Relaxed surfaces of STeZn2 (I-42d)

Miller indices refer to the conventional cell with roughly a = 5.8 Å, c = 11.5 Å. A slab's termination, or an adsorbate's site, needn't be the most stable one. Unless it was free, the lattice is the bulk crystal's, which may come from another functional.

A (110) slab (6 S, 6 Te and 12 Zn atoms), relaxed in r2SCAN:
24
Lattice="7.0295 0 0 -2.3254 6.6337 0 0 0 24.7553" pbc="T T F"
Te -2.287 6.568 7.002
S 2.346 3.354 7.266
Zn 0.376 2.364 7.718
Zn 2.518 5.548 7.863
Zn 3.379 2.406 9.109
S 3.447 0.052 9.305
Zn -1.174 6.007 9.329
Te 5.785 3.371 9.419
Zn 2.381 5.991 11.21
S 6.97 0.05 11.284
Te 2.293 3.355 11.359
Zn -0.151 2.398 11.611
Zn -1.314 5.715 13.144
Te 3.455 0.038 13.396
Zn 3.544 2.674 13.545
S 5.807 3.367 13.471
Te 6.948 0.054 15.337
Zn -0.011 2.69 15.427
S 2.284 3.369 15.45
Zn 2.216 5.723 15.646
Zn 3.681 2.231 16.893
Zn -0.787 5.681 17.037
S 3.509 0.037 17.489
Te -1.125 3.251 17.753

A (102) slab (12 S, 12 Te and 24 Zn atoms), relaxed in r2SCAN:
48
Lattice="5.7504 0 0 0 16.2416 0 0 0 24.7403" pbc="T T F"
Te 2.93 2.01 6.971
Te 2.86 14.128 7.016
S 2.93 6.194 7.265
S 2.85 10.188 7.303
Zn 1.851 4.245 7.636
Zn 1.947 8.163 7.777
Zn 1.59 16.23 7.816
Zn 1.684 12.031 7.942
Zn 4.218 10.338 9.162
Zn 4.391 14.185 9.163
Zn 4.205 1.849 9.28
Te 5.66 4.05 9.3
Zn 4.03 6.118 9.301
Te 5.665 8.159 9.352
S 5.659 12.194 9.398
S 5.651 16.207 9.361
S 2.804 2.012 11.243
Zn 1.334 0.155 11.254
Zn 1.591 4.041 11.331
S 2.805 6.082 11.34
Te 2.798 14.209 11.298
Te 2.803 10.163 11.397
Zn 1.373 7.96 11.545
Zn 1.115 12.192 11.465
Zn 4.248 6.234 13.195
Zn 3.99 2.003 13.276
Te 5.678 4.031 13.343
S 5.68 8.112 13.4
Zn 4.466 10.153 13.41
Te 5.673 16.227 13.443
S 5.679 12.182 13.498
Zn 4.209 14.039 13.487
S 2.784 2 15.342
Te 2.79 6.035 15.388
Zn 1.155 8.076 15.439
Te 2.784 10.144 15.441
S 2.776 14.228 15.379
Zn 1.33 12.345 15.461
Zn 1.516 0.01 15.578
Zn 1.342 3.856 15.578
Zn 4.559 2.163 16.798
Zn 4.466 14.206 16.925
Zn 4.822 6.031 16.963
Zn 4.726 9.949 17.104
S 5.725 4.006 17.438
S 0.055 8 17.475
Te 5.736 0.066 17.724
Te 0.055 12.185 17.769

A (001) slab (6 S, 6 Te and 12 Zn atoms), relaxed in r2SCAN:
24
Lattice="5.7504 0 0 0 5.7504 0 0 0 31.4623" pbc="T T F"
Te 3.055 2.687 8.327
Zn 1.445 4.499 8.349
S 5.598 0.14 8.66
Zn 1.262 1.48 9.983
Zn 4.463 4.292 9.981
S 0.007 2.892 11.41
Te 2.86 5.745 11.459
Zn 4.344 1.668 12.852
Zn 1.409 4.085 12.878
Te 5.743 0.002 14.319
S 2.876 2.871 14.281
Zn 1.685 1.438 15.731
Zn 4.057 4.313 15.731
Te 5.743 2.873 17.143
S 2.876 0.005 17.181
Zn 4.344 1.207 18.61
Zn 1.409 4.541 18.584
Te 2.86 2.88 20.003
S 0.007 5.734 20.052
Zn 1.262 1.395 21.48
Zn 4.463 4.334 21.481
S 5.598 2.736 22.802
Te 3.055 0.188 23.135
Zn 1.445 4.126 23.113

A (103) slab (16 S, 16 Te and 32 Zn atoms), relaxed in r2SCAN with the first 22 atoms held:
64
Lattice="10.7493 0 0 3.0762 11.0818 0 0 0 26.9939" pbc="T T F"
S 8.416 0.648 11.507
S 9.954 6.189 11.507
Zn 10.656 1.276 11.905
Zn 12.195 6.817 11.905
S 3.041 5.124 12.303
S 4.579 10.665 12.303
Zn 3.619 0.487 12.83
Zn 5.157 6.028 12.83
Te 6.878 4.059 13.099
Te 8.416 9.6 13.099
Zn 9.243 5.136 13.497
Zn 10.781 10.677 13.497
Te 10.714 2.994 13.895
Te 12.253 8.535 13.895
Zn 2.455 3.794 14.164
Zn 3.993 9.335 14.164
S 3.802 1.929 14.691
S 5.34 7.47 14.691
Zn 6.042 2.557 15.089
Zn 7.58 8.098 15.089
S 7.638 0.864 15.487
S 9.176 6.405 15.487
Te 10.411 5.572 7.219
Te 9.178 0.579 7.251
Zn 9.393 3.117 7.634
Zn 2.009 6.108 8.248
Zn 0.75 0.74 8.327
S 3.793 4.701 8.278
S 5.395 10.242 8.329
Zn 5.781 5.305 9.128
S 9.219 9.376 9.053
S 7.601 3.859 9.166
Zn 7.43 10.74 9.162
Zn 11.234 10.437 9.488
Zn 9.646 4.932 9.645
Te 12.903 8.272 9.765
Te 11.454 2.796 9.943
Zn 3.114 3.815 10.313
Zn 4.567 9.296 10.291
Te 4.605 1.711 10.709
Te 6.171 7.269 10.72
Zn 8.713 8.139 10.921
Zn 7.105 2.503 11.002
Zn 9.726 1.76 15.986
Zn 11.24 7.45 16.079
Te 2.209 5.398 16.262
Te 3.797 10.876 16.294
Zn 3.12 0.74 16.702
Zn 4.59 6.397 16.682
Te 6.118 4.271 17.047
Te 7.743 9.71 17.234
Zn 8.757 5.166 17.339
Zn 10.291 10.701 17.513
S 9.955 3.192 17.813
Zn 1.491 3.505 17.823
Zn 2.984 8.999 17.872
S 11.486 8.76 17.953
S 2.887 1.979 18.679
Zn 5.05 2.531 18.676
S 4.47 7.507 18.702
Zn 6.716 7.786 18.742
Zn 8.061 3.492 19.373
Te 6.952 1.197 19.751
Te 8.459 6.116 19.766
